Relaxed crystal structures

Co9Ge (Cmmm), relaxed in r2SCAN:
{"group": "Cmmm", "cell": {"a": 3.562, "b": 17.545, "c": 3.556}, "sites": [["Ge", "2a", 0, 0, 0], ["Co", "2c", 0.5, 0, 0.5], ["Co", "4i", 0, 0.3963, 0], ["Co", "4j", 0, 0.1036, 0.5], ["Co", "4i", 0, 0.2003, 0], ["Co", "4j", 0, 0.2989, 0.5]]}

Co4Ge (R-3m), relaxed in r2SCAN:
{"group": "R-3m", "cell": {"a": 3.989, "c": 12.346}, "sites": [["Ge", "3a", 0, 0, 0], ["Co", "6c", 0, 0, 0.1949], ["Co", "6c", 0, 0, 0.4004]]}

Co4Ge (R-3m), relaxed in r2SCAN:
{"group": "R-3m", "cell": {"a": 3.995, "c": 24.539}, "sites": [["Co", "3a", 0, 0, 0], ["Co", "3b", 0, 0, 0.5], ["Co", "6c", 0, 0, 0.2994], ["Ge", "6c", 0, 0, 0.3979], ["Co", "6c", 0, 0, 0.1006], ["Co", "6c", 0, 0, 0.1986]]}

Co4Ge (I4/m), relaxed in r2SCAN:
{"group": "I4/m", "cell": {"a": 8.938, "c": 5.669}, "sites": [["Co", "2a", 0, 0, 0], ["Co", "2b", 0, 0, 0.5], ["Co", "4d", 0, 0.5, 0.25], ["Co", "8h", 0.0983, 0.296, 0], ["Co", "16i", 0.1989, 0.1002, 0.2512], ["Ge", "8h", 0.3998, 0.1979, 0]]}

Co4Ge (P213), relaxed in r2SCAN:
{"group": "P2_13", "cell": {"a": 6.134}, "sites": [["Ge", "4a", 0.6939, 0.6939, 0.6939], ["Co", "4a", 0.056, 0.056, 0.056], ["Co", "12b", 0.128, 0.2035, 0.4466]]}
